Relaxed point defects in Ca2La3N4 (C2/m)

Each is one defect in a periodic cell, named by the atoms that it adds and removes. Nearby atoms may have rearranged, and its site needn't be the most stable one. Unless it was free, the lattice is the bulk crystal's, which may come from another functional.

One N vacancy (Ca12La18N23, net moment 2 μB), relaxed in r2SCAN:
53
Lattice="1.3674 5.5857 7.721 -1.3674 5.5857 -7.721 -9.7124 0 15.4362" pbc="T T T"
N -1.123 3.742 -2.314
N -1.123 7.429 -2.314
La -2.77 5.586 -1.556
La -0.019 3.74 -0.031
La -0.019 7.432 -0.031
N -1.766 5.586 0.649
N -1.783 1.874 0.671
N -1.783 9.297 0.671
La -3.436 3.728 1.557
La -3.436 7.444 1.557
N -5.108 5.586 2.32
Ca -0.437 1.849 2.986
Ca -0.365 5.586 2.981
Ca -0.437 9.322 2.986
Ca -4.452 1.882 4.744
Ca -4.488 5.586 4.737
Ca -4.452 9.289 4.744
N -5.992 3.771 5.43
N 0.261 5.586 5.368
N -5.992 7.401 5.43
La -7.717 5.586 5.994
La -1.398 3.733 6.176
La -1.398 7.439 6.176
N -3.149 1.931 7.058
N -3.108 5.586 7.053
N -3.149 9.24 7.058
La -4.863 0 7.73
La -4.781 3.663 7.693
La -11.07 5.586 7.708
La -4.781 7.509 7.693
N -6.649 1.861 8.402
N -6.649 9.31 8.402
La -8.407 3.64 9.3
La -2.069 5.586 9.255
La -8.407 7.531 9.3
N -3.755 3.718 10.033
N -10.035 5.586 10.021
N -3.755 7.454 10.033
Ca -5.258 1.878 10.697
Ca -5.258 9.293 10.697
Ca -5.144 5.586 10.831
Ca -9.332 1.871 12.434
Ca -9.315 5.586 12.405
Ca -9.332 9.3 12.434
N -4.514 5.586 13.129
La -6.275 3.71 13.899
La -6.275 7.461 13.899
N -7.903 1.828 14.754
N -7.941 5.586 14.783
N -7.903 9.344 14.754
La -6.898 5.586 16.964
N -8.604 3.665 17.75
N -8.604 7.506 17.75
